Relaxed surfaces of InSbNb6 (Pm-3)

Miller indices refer to the conventional cell with roughly a = 5.3 Å. A slab's termination, or an adsorbate's site, needn't be the most stable one. Unless it was free, the lattice is the bulk crystal's, which may come from another functional.

A (100) slab (3 In, 18 Nb and 3 Sb atoms), relaxed in PBEsol with the first 8 atoms held:
24
Lattice="5.2512 0 0 0 5.2512 0 0 0 29.2427" pbc="T T F"
Nb 1.335 0 12.641
Nb 3.917 0 12.641
Sb 2.626 2.626 12.641
Nb 0 2.626 13.932
In 0 0 15.267
Nb 2.626 1.335 15.267
Nb 2.626 3.917 15.267
Nb 0 2.626 16.601
Sb 2.626 2.626 7.304
Nb 1.247 0 7.576
Nb 4.004 0 7.576
Nb 0 2.626 8.517
Nb 2.626 1.327 9.991
Nb 2.626 3.924 9.991
In 0 0 10.104
Nb 0 2.626 11.334
Sb 2.626 2.626 17.839
Nb 1.321 0 17.924
Nb 3.93 0 17.924
Nb 0 2.626 19.264
Nb 2.626 1.365 20.421
Nb 2.626 3.886 20.421
In 0 0 20.648
Nb 0 2.626 21.7

A (100) slab (6 In, 36 Nb and 6 Sb atoms), relaxed in PBEsol with the first 18 atoms held:
48
Lattice="7.4264 0 0 0 7.4264 0 0 0 30.5337" pbc="T T F"
Nb 1.857 1.857 12.641
Nb 5.57 5.57 12.641
Sb 3.713 0 13.932
Nb 6.483 0.944 13.932
Nb 4.657 2.769 13.932
Sb 0 3.713 13.932
Nb 2.769 4.657 13.932
Nb 0.944 6.483 13.932
Nb 1.857 1.857 15.223
Nb 5.57 5.57 15.223
In 0 0 16.558
Nb 4.626 0.913 16.558
Nb 6.513 2.8 16.558
In 3.713 3.713 16.558
Nb 0.913 4.626 16.558
Nb 2.8 6.513 16.558
Nb 1.857 1.857 17.892
Nb 5.57 5.57 17.892
Nb 1.857 1.857 7.611
Sb 7.347 3.793 8.514
Sb 3.793 7.347 8.514
Nb 6.584 0.967 8.84
Nb 4.555 2.746 8.84
Nb 2.746 4.555 8.84
Nb 0.967 6.584 8.84
Nb 5.57 5.57 9.83
Nb 1.857 1.857 9.994
Nb 4.64 0.918 11.259
Nb 6.5 2.795 11.259
Nb 0.918 4.64 11.259
Nb 2.795 6.5 11.259
In 3.738 3.738 11.38
In 7.402 7.402 11.38
Sb 3.7 0.013 19.111
Sb 0.013 3.7 19.111
Nb 6.508 0.943 19.245
Nb 4.632 2.771 19.245
Nb 2.771 4.632 19.245
Nb 0.943 6.508 19.245
Nb 5.57 5.57 20.518
Nb 1.857 1.857 20.554
Nb 4.7 0.812 21.649
Nb 6.439 2.901 21.649
Nb 0.812 4.7 21.649
Nb 2.901 6.439 21.649
In 0.085 0.085 22.023
In 3.628 3.628 22.023
Nb 5.57 5.57 22.963

A (211) slab (5 In, 30 Nb and 5 Sb atoms), relaxed in PBEsol:
40
Lattice="7.4264 0 0 0 9.0954 0 0 0 24.4449" pbc="T T F"
Nb 2.742 3.807 7.726
Nb 4.75 8.388 7.711
In 7.403 2.888 7.791
Sb 0.084 7.488 7.868
Nb 2.049 0.571 7.996
Nb 5.476 5.116 8.067
Nb 4.518 2.287 8.596
Nb 2.946 6.857 8.559
Nb 6.474 0.706 9.512
Nb 0.99 5.252 9.475
Nb 1.873 2.233 10.015
Nb 5.548 6.786 10.001
Sb 3.711 4.535 10.239
In 3.725 9.087 10.234
Nb 6.501 3.794 10.545
Nb 0.939 8.351 10.573
Nb 4.695 2.247 11.673
Nb 2.738 6.786 11.661
Sb 0 1.516 12.222
Nb 1.772 3.786 12.22
In 0 6.064 12.222
Nb 5.654 8.341 12.225
Nb 2.731 0.785 12.772
Nb 4.688 5.341 12.784
Nb 6.487 3.776 13.872
Nb 0.926 8.333 13.9
In 3.701 3.04 14.211
Sb 3.716 7.592 14.206
Nb 5.553 0.799 14.43
Nb 1.878 5.341 14.444
Nb 0.952 2.325 14.933
Nb 6.436 6.875 14.97
Nb 2.908 0.745 15.849
Nb 4.48 5.271 15.886
Nb 5.377 2.461 16.449
Nb 1.951 7.011 16.377
Sb 7.342 4.639 16.577
In 0.023 0.144 16.654
Nb 2.676 3.74 16.734
Nb 4.685 8.32 16.719

A (201) slab (10 In, 60 Nb and 10 Sb atoms), relaxed in PBEsol:
80
Lattice="5.2512 0 0 0 23.4842 0 0 0 26.5221" pbc="T T F"
Sb 2.626 1.252 7.441
Nb 2.626 19.898 8.247
Nb 2.626 8.188 8.273
In 0 9.529 8.284
In 0 21.255 8.334
Nb 0 0.846 8.532
Nb 1.237 3.494 8.716
Nb 4.014 3.494 8.716
Nb 0 6.573 8.71
Nb 0 12.544 8.658
Nb 1.214 15.209 8.739
Nb 4.037 15.209 8.739
Nb 0 18.31 8.706
Nb 2.626 10.49 9.247
Nb 2.626 22.288 9.172
Sb 2.626 5.848 9.787
Sb 2.626 17.556 9.765
Nb 2.626 12.945 10.161
Nb 2.626 1.148 10.33
Nb 0 11.179 10.842
Nb 1.314 19.975 10.835
Nb 3.937 19.975 10.835
Nb 0 22.911 10.843
Nb 0 5.279 10.891
Nb 1.317 8.268 10.851
Nb 3.934 8.268 10.851
Nb 0 17.001 10.89
In 0 2.337 11.013
In 0 14.071 11.053
Nb 2.626 3.548 11.516
Nb 2.626 15.294 11.535
Sb 2.626 10.612 12.094
Sb 2.626 22.279 12.073
Nb 2.626 5.866 12.703
Nb 2.626 17.621 12.678
Nb 1.336 1.143 13.226
Nb 3.916 1.143 13.226
Nb 0 9.954 13.197
Nb 0 21.692 13.206
Nb 0 4.136 13.325
In 0 7.045 13.261
Nb 1.336 12.948 13.296
Nb 3.916 12.948 13.296
Nb 0 15.883 13.316
In 0 18.787 13.261
Nb 2.626 8.225 13.819
Nb 2.626 19.954 13.844
Sb 2.626 3.479 14.428
Sb 2.626 15.295 14.449
Nb 2.626 10.543 15.006
Nb 2.626 22.281 14.987
In 0 0.02 15.469
In 0 11.754 15.509
Nb 0 8.812 15.631
Nb 0 20.574 15.632
Nb 0 2.912 15.68
Nb 1.317 5.822 15.671
Nb 3.934 5.822 15.671
Nb 0 14.664 15.679
Nb 1.314 17.6 15.687
Nb 3.937 17.6 15.687
Nb 2.626 12.942 16.192
Nb 2.626 1.146 16.362
Sb 2.626 8.243 16.735
Sb 2.626 20.019 16.757
Nb 2.626 3.601 17.275
Nb 2.626 15.287 17.35
Nb 0 7.518 17.812
Nb 1.237 10.597 17.806
Nb 4.014 10.597 17.806
Nb 0 19.264 17.816
Nb 1.214 22.365 17.783
Nb 4.037 22.365 17.783
Nb 0 1.546 17.864
Nb 0 13.244 17.99
In 0 4.561 18.238
Nb 2.626 5.902 18.249
In 0 16.32 18.188
Nb 2.626 17.676 18.275
Sb 2.626 12.839 19.081

A (110) slab (3 In, 18 Nb and 3 Sb atoms), relaxed in PBEsol with the first 8 atoms held:
24
Lattice="5.2512 0 0 0 7.4264 0 0 0 25.0066" pbc="T T F"
In 0 0 11.103
Sb 2.626 3.713 11.103
Nb 2.626 0.944 12.047
Nb 0 2.8 12.016
Nb 1.335 5.57 12.96
Nb 3.917 5.57 12.96
Nb 0 0.913 13.903
Nb 2.626 2.769 13.873
In 0 3.785 7.447
Sb 2.626 7.349 7.477
Nb 0 6.645 8.318
Nb 2.626 4.579 8.367
Nb 1.325 1.853 9.254
Nb 3.927 1.853 9.254
Nb 0 4.721 10.166
Nb 2.626 6.435 10.191
In 0 3.738 14.749
Sb 2.626 7.392 14.758
Nb 2.626 4.656 15.971
Nb 0 6.45 15.986
Nb 1.303 1.832 16.543
Nb 3.948 1.832 16.543
Nb 2.626 6.678 17.442
Nb 0 4.392 17.461

A (111) slab (8 In, 48 Nb and 8 Sb atoms), relaxed in PBEsol:
64
Lattice="7.4264 0 0 0 12.8628 0 0 0 26.9072" pbc="T T F"
In 0.015 12.86 7.484
Nb 3.019 0.67 8.297
Nb 5.373 2.303 8.321
Nb 2.744 3.455 8.316
Nb 1.603 8.769 8.334
Nb 6.453 9.923 8.341
Nb 6.769 7.051 8.358
Sb 0.002 4.278 8.884
Sb 3.705 10.734 8.902
Nb 5.542 0.111 9.674
Nb 1.04 1.576 9.685
Nb 4.533 4.765 9.66
Nb 1.85 6.558 9.67
Nb 4.746 7.979 9.665
Nb 0.841 11.17 9.685
In 3.716 2.15 10.63
In 7.42 8.57 10.649
Nb 6.496 2.649 11.13
Nb 1.885 4.315 11.128
Nb 6.462 5.899 11.115
Nb 2.796 9.068 11.127
Nb 5.592 10.74 11.131
Nb 2.754 12.348 11.149
Sb 7.425 0.002 11.967
Sb 3.712 6.429 11.974
Nb 4.668 0.479 12.725
Nb 1.801 2.151 12.729
Nb 4.674 3.809 12.724
Nb 0.954 6.912 12.729
Nb 5.498 8.576 12.728
Nb 0.967 10.234 12.73
In 7.425 4.286 13.451
In 3.714 10.72 13.456
Nb 6.471 1.665 14.182
Nb 2.746 4.773 14.177
Nb 5.641 6.43 14.18
Nb 2.759 8.095 14.178
Nb 6.465 11.198 14.183
Nb 1.912 12.856 14.178
Sb 3.714 2.142 14.94
Sb 0.001 8.578 14.933
Nb 0.959 2.658 15.758
Nb 5.548 4.267 15.777
Nb 0.917 5.938 15.78
Nb 4.677 9.107 15.792
Nb 1.828 10.691 15.78
Nb 4.644 12.357 15.777
In 3.72 6.436 16.258
In 7.424 12.857 16.277
Nb 2.673 0.567 17.222
Nb 5.598 2.032 17.233
Nb 2.872 3.837 17.222
Nb 6.394 7.028 17.242
Nb 1.863 8.449 17.237
Nb 6.607 10.242 17.247
Sb 0.008 4.272 18.006
Sb 3.711 10.729 18.023
Nb 4.371 7.955 18.549
Nb 0.694 1.474 18.61
Nb 4.686 5.084 18.566
Nb 2.11 6.238 18.573
Nb 0.969 11.552 18.591
Nb 5.767 12.703 18.587
In 3.698 2.147 19.423

A (210) slab (10 In, 60 Nb and 10 Sb atoms), relaxed in PBEsol:
80
Lattice="5.2512 0 0 0 23.4842 0 0 0 26.5221" pbc="T T F"
In 0 23.399 7.391
Nb 0 4.738 8.228
Sb 2.626 15.142 8.339
Nb 0 16.431 8.257
Sb 2.626 3.455 8.421
Nb 2.626 0.414 8.62
Nb 2.626 6.35 8.654
Nb 2.626 12.156 8.7
Nb 2.626 18.037 8.686
Nb 1.377 21.182 8.73
Nb 3.875 21.182 8.73
Nb 1.408 9.465 8.759
Nb 3.843 9.465 8.759
Nb 0 2.356 9.131
Nb 0 14.131 9.23
In 0 7.104 9.723
In 0 18.817 9.73
Nb 0 11.698 10.181
Nb 0 0.016 10.315
Nb 2.626 1.758 10.832
Nb 1.331 4.707 10.841
Nb 3.92 4.707 10.841
Nb 2.626 13.478 10.849
Nb 1.327 16.402 10.838
Nb 3.925 16.402 10.838
Nb 2.626 7.621 10.896
Nb 2.626 19.352 10.887
Sb 2.626 22.312 11.018
Sb 2.626 10.581 11.059
Nb 0 9.378 11.535
Nb 0 21.112 11.522
In 0 2.371 12.061
In 0 14.051 12.09
Nb 0 7.029 12.699
Nb 0 18.766 12.71
Nb 1.312 0.017 13.227
Nb 3.939 0.017 13.227
Nb 2.626 2.96 13.211
Nb 2.626 14.721 13.22
Sb 2.626 5.871 13.261
Nb 2.626 8.782 13.311
Nb 1.312 11.725 13.295
Nb 3.939 11.725 13.295
Sb 2.626 17.613 13.261
Nb 2.626 20.505 13.302
Nb 0 4.713 13.823
Nb 0 16.46 13.812
In 0 21.175 14.432
In 0 9.371 14.461
Nb 0 2.364 14.987
Nb 0 14.115 15
Sb 2.626 1.161 15.463
Sb 2.626 12.914 15.504
Nb 2.626 4.121 15.626
Nb 2.626 15.874 15.635
Nb 1.331 7.035 15.681
Nb 3.92 7.035 15.681
Nb 2.626 9.984 15.69
Nb 1.327 18.825 15.684
Nb 3.925 18.825 15.684
Nb 2.626 21.748 15.673
Nb 0 11.726 16.207
Nb 0 0.044 16.341
In 0 4.639 16.8
In 0 16.409 16.792
Nb 0 21.096 17.292
Nb 0 9.386 17.391
Nb 1.408 2.277 17.763
Nb 3.843 2.277 17.763
Nb 1.377 14.044 17.792
Nb 3.875 14.044 17.792
Nb 2.626 17.189 17.836
Nb 2.626 23.07 17.822
Nb 2.626 5.392 17.868
Nb 2.626 11.328 17.902
Sb 2.626 8.287 18.101
Sb 2.626 20.084 18.183
Nb 0 7.004 18.294
Nb 0 18.796 18.265
In 0 11.827 19.131

A (221) slab (12 In, 72 Nb and 12 Sb atoms), relaxed in PBEsol:
96
Lattice="11.7421 0 0 -4.6968 14.0905 0 0 0 25.3115" pbc="T T F"
Sb -1.136 7.433 7.453
Nb 8.158 5.972 7.686
Nb 5.925 13.037 7.735
Nb 8.241 0.519 8.128
Nb 5.857 7.568 8.114
In 2.447 4.749 8.25
In 0.173 11.805 8.216
Nb -0.458 4.686 8.446
Nb 5.622 4.739 8.418
Nb 3.365 11.829 8.388
Nb -2.707 11.663 8.499
Nb 8.138 8.566 8.824
Nb 10.497 1.551 8.88
Sb 5.872 1.929 9.136
Nb 1.137 7.372 9.127
Sb 3.528 9.005 9.142
Nb 5.951 10.889 9.14
Nb 3.471 0.245 9.18
Nb 8.28 3.833 9.158
Nb 1.142 2.368 9.647
Nb -1.184 9.416 9.58
Nb -4.047 13.282 9.937
Nb -1.746 6.219 10.019
Nb 4.208 6.228 10.025
Nb 1.891 13.269 10.022
In 7.105 6.277 10.288
In 4.792 13.321 10.3
Nb 3.502 3.095 10.459
Nb 1.19 10.166 10.484
Nb 1.125 5.356 10.819
Nb -1.189 12.401 10.812
Nb 8.254 1.77 10.873
Nb 5.896 8.835 10.873
Sb -1.16 3.532 10.988
Sb -3.498 10.575 10.986
Nb 5.844 3.903 11.297
Nb 3.521 10.96 11.309
Nb 5.268 0.745 11.753
In 2.381 0.785 11.814
Nb 11.244 0.84 11.8
In 0.032 7.842 11.783
Nb 2.932 7.793 11.757
Nb 8.89 7.885 11.806
Nb 8.242 4.62 12.253
Nb 5.899 11.657 12.267
Nb 1.251 3.323 12.568
Sb 3.507 5.079 12.648
Nb -1.074 10.373 12.577
Nb 5.771 6.848 12.734
Sb 1.189 12.143 12.663
Nb 3.446 13.899 12.743
Nb -1.202 5.564 13.044
Nb -3.545 12.602 13.059
In 7.012 2.346 13.498
Nb 9.892 2.291 13.511
Nb 7.549 9.336 13.505
In 4.664 9.38 13.529
Nb 4.126 2.386 13.559
Nb 1.765 9.429 13.554
Nb 1.176 6.261 14.002
Nb -1.147 13.318 14.014
Sb 8.195 6.646 14.325
Sb 5.857 13.69 14.324
Nb 1.14 1.361 14.438
Nb -1.199 8.387 14.438
Nb 5.886 4.821 14.499
Nb 3.571 11.866 14.493
Nb 3.507 7.056 14.828
Nb 5.891 0.036 14.852
In -0.095 3.901 15.012
In -2.408 10.944 15.024
Nb 2.806 3.953 15.29
Nb 0.489 10.994 15.286
Nb 6.442 11.002 15.293
Nb 8.744 3.94 15.374
Nb 8.252 0.764 15.664
Nb 5.881 7.806 15.731
Nb 5.923 2.886 16.132
Sb 3.522 1.202 16.175
Nb -1.254 6.333 16.172
Sb 1.169 8.217 16.17
Nb 3.56 9.849 16.184
Nb -3.583 13.389 16.153
Nb 10.639 1.58 16.432
Nb 8.301 8.656 16.487
Nb 7.403 5.559 16.813
Nb 1.332 5.393 16.923
Nb -0.925 12.482 16.893
Nb 5.154 12.536 16.865
In 4.523 5.417 17.096
In 2.25 12.473 17.062
Nb 1.153 2.612 17.184
Nb -1.16 9.654 17.198
Nb -1.228 4.185 17.576
Nb -3.461 11.25 17.626
Sb 5.833 9.789 17.859

A (312) slab (8 In, 48 Nb and 8 Sb atoms), relaxed in PBEsol with the first 24 atoms held:
64
Lattice="9.0954 0 0 -3.0318 11.3439 0 0 0 25.6858" pbc="T T F"
Nb 3.777 2.245 11.267
Nb -0.745 10.74 11.279
Nb 8.35 0.419 11.6
Nb 6.809 6.064 11.624
Sb 1.516 8.913 11.612
In 6.064 8.913 11.612
Nb 3.777 7.087 11.945
Nb 2.286 4.237 11.957
Nb -0.745 3.447 12.682
Nb 0.745 6.296 12.67
Sb 1.516 1.621 13.015
In 6.064 1.621 13.015
Nb 5.318 4.47 13.004
Nb 3.777 10.115 13.027
Nb 0.745 11.138 13.349
Nb -0.745 8.289 13.36
Nb 5.318 7.498 14.085
Nb -2.286 10.348 14.074
Nb 3.777 2.823 14.431
Sb -1.516 5.672 14.419
In 3.032 5.672 14.419
Nb 2.286 8.521 14.407
Nb 8.35 0.996 14.764
Nb 0.745 3.845 14.752
In 2.879 8.158 7.325
Sb -1.493 8.005 7.447
Nb 3.744 5.452 7.705
Nb 0.625 6.094 7.794
Nb 2.306 11.066 7.776
Nb -0.658 3.474 8.026
In 2.851 0.84 8.638
Nb 5.209 2.645 8.556
Nb 6.89 5.345 8.551
Sb 7.685 0.786 8.811
Nb 2.313 3.791 8.887
Nb 0.719 9.393 8.86
Nb 5.296 7.415 9.113
Nb -2.348 10.132 9.119
Nb 2.252 6.656 9.814
Nb 3.777 9.517 9.841
Nb 0.774 2.092 10.199
Nb -0.721 7.73 10.221
In 0.017 4.905 10.331
Sb 4.565 4.866 10.313
Nb 5.257 0.194 10.503
Nb 6.825 3.05 10.5
Nb 5.285 0.198 15.519
Nb 6.848 3.064 15.573
In 0.002 9.673 15.631
Nb 2.277 1.153 15.794
Sb 4.566 9.701 15.82
Nb 0.732 6.841 15.935
Nb 5.241 5.153 16.128
Nb 6.932 7.846 16.299
Nb 2.347 4.386 16.822
Nb 3.794 7.049 16.783
Nb -0.756 5.115 17.05
Nb -2.171 10.666 17.123
Nb 6.884 0.728 17.319
Sb 4.542 2.543 17.301
In 0.165 2.358 17.353
Nb 2.191 9.276 17.421
Nb 0.529 11.181 17.916
Nb -0.367 8.433 18.088

A (321) slab (8 In, 48 Nb and 8 Sb atoms), relaxed in PBEsol with the first 24 atoms held:
64
Lattice="9.0954 0 0 3.0318 11.3439 0 0 0 25.6626" pbc="T T F"
Nb 6.809 7.904 11.244
Nb 8.35 5.081 11.255
Nb 2.286 1.202 11.6
Nb 3.777 6.901 11.624
Sb 4.548 9.723 11.612
In 9.095 9.723 11.612
Nb 8.35 0.199 11.98
Nb 6.809 3.022 11.969
Nb 3.777 3.852 12.647
Nb 5.318 1.03 12.659
Nb 9.841 2.849 13.027
Sb 1.516 5.672 13.015
In 6.064 5.672 13.015
Nb 2.286 8.495 13.004
Nb 8.35 7.492 13.384
Nb 6.809 10.314 13.372
Nb 5.318 8.322 14.062
Nb 3.777 11.145 14.051
In 3.032 1.621 14.419
Sb 7.579 1.621 14.419
Nb 8.35 4.443 14.407
Nb 9.841 10.142 14.431
Nb 5.318 3.44 14.787
Nb 3.777 6.263 14.776
Sb 10.502 10.492 7.379
In 6.022 10.582 7.429
Nb 8.339 1.839 7.7
Nb 5.211 1.121 7.845
Nb 9.874 7.625 7.784
Nb 3.804 3.775 8.023
Nb 9.739 4.599 8.51
Nb 2.326 1.904 8.56
Sb 7.486 6.424 8.711
Nb 6.86 3.48 8.827
In 3.111 6.482 8.753
Nb 8.283 9.279 8.832
Nb 3.75 11.198 9.144
Nb 5.286 8.39 9.217
Nb 6.802 0.633 9.823
Nb 11.376 9.098 9.844
Nb 5.32 5.2 10.163
Nb 6.863 10.929 10.201
Sb 4.559 2.399 10.322
In 9.115 2.436 10.322
Nb 2.276 4.26 10.517
Nb 9.805 7.09 10.511
Nb 9.859 7.106 15.529
Nb 2.318 4.247 15.568
Sb 7.579 8.968 15.637
Nb 6.834 6.143 15.819
In 3.067 8.951 15.85
Nb 5.297 0.452 15.954
Nb 0.71 2.164 16.087
Nb 5.414 10.795 16.276
Nb 8.305 0.281 16.775
Nb 6.841 2.974 16.768
Nb 3.74 2.219 17.075
Nb 5.425 7.921 17.126
In 9.111 4.786 17.324
Sb 4.684 4.962 17.322
Nb 2.335 6.579 17.4
Nb 9.766 9.424 17.39
Nb 8.155 7.511 17.933
Nb 7.152 10.23 18.075
